Relaxed structures: Fm-3m Ir(111) on P6222 NbSi2(0001)

3 cells of Ir(111) on 1 of NbSi2(0001), with [11-2] along [11-20]; the film is strained by +1.9% and +1.9% in the plane and −0.8% along its normal. The learned potential PET-MAD placed the film on the substrate, for up to three pairs of terminations. DFT then relaxed up to 6 Å on each side of the interface, with the rest of the substrate held and the rest of the film rigid, and the same atoms of each slab alone.

The interface (18 Ir, 6 Nb and 12 Si atoms), relaxed in r2SCAN+rVV10:
36
Lattice="4.7846 0 0 -2.3923 4.1436 0 0 0 38.4" pbc="T T F"
Si -0.061 1.371 7.208
Si 2.446 2.779 7.206
Nb 2.393 0.003 7.268
Si 3.638 0.658 9.389
Nb 1.192 2.074 9.404
Si -1.254 3.492 9.386
Si 1.147 0.657 11.572
Nb -1.196 2.074 11.571
Si 1.248 3.491 11.575
Si 0.001 1.321 13.773
Si 2.39 2.819 13.774
Nb -0.001 4.143 13.769
Si 3.639 0.643 15.957
Nb 1.195 2.069 15.989
Si -1.25 3.493 15.954
Nb -1.194 2.07 18.118
Si 1.094 0.673 18.197
Si 1.297 3.465 18.2
Ir 2.389 0.002 20.06
Ir 0.028 1.36 20.378
Ir 2.365 2.779 20.379
Ir 1.656 1.405 22.545
Ir -0.752 2.814 22.526
Ir 3.998 0.054 22.554
Ir 0.823 0.03 24.706
Ir 3.228 1.43 24.725
Ir 0.831 2.788 24.712
Ir 2.424 0.034 26.914
Ir 0.032 1.415 26.914
Ir 2.424 2.796 26.914
Ir 4.021 0.034 29.099
Ir 1.629 1.415 29.099
Ir -0.763 2.796 29.099
Ir 0.829 0.031 31.232
Ir 3.221 1.413 31.232
Ir 0.829 2.794 31.232

The slab of P6222 NbSi2(0001) alone (6 Nb and 12 Si atoms), relaxed in r2SCAN+rVV10:
18
Lattice="4.7846 0 0 -2.3923 4.1436 0 0 0 24" pbc="T T F"
Si -0.061 1.371 6.542
Si 2.446 2.779 6.54
Nb 2.393 0.003 6.602
Si 3.638 0.658 8.723
Nb 1.192 2.074 8.738
Si -1.254 3.492 8.72
Si 1.147 0.657 10.906
Nb -1.196 2.074 10.905
Si 1.248 3.491 10.909
Nb 2.392 0.002 13.112
Si -0.008 1.316 13.1
Si 2.401 2.831 13.101
Si 3.659 0.669 15.313
Nb 1.196 2.074 15.269
Si -1.266 3.478 15.313
Nb -1.194 2.073 17.435
Si 1.246 0.677 17.507
Si 1.152 3.469 17.508

The strained slab of Fm-3m Ir(111) alone (18 Ir atoms), relaxed in r2SCAN+rVV10:
18
Lattice="4.7846 0 0 -2.3923 4.1436 0 0 0 24" pbc="T T F"
Ir 2.412 0.024 6.593
Ir 0.02 1.405 6.593
Ir 2.412 2.787 6.593
Ir 4.01 0.029 8.73
Ir 1.618 1.411 8.73
Ir -0.775 2.792 8.73
Ir 0.824 0.036 10.906
Ir 3.216 1.418 10.906
Ir 0.824 2.799 10.906
Ir 2.415 0.031 13.111
Ir 0.022 1.412 13.111
Ir 2.415 2.793 13.111
Ir 4.011 0.03 15.295
Ir 1.619 1.411 15.295
Ir -0.773 2.793 15.295
Ir 0.819 0.028 17.429
Ir 3.212 1.409 17.429
Ir 0.819 2.791 17.429
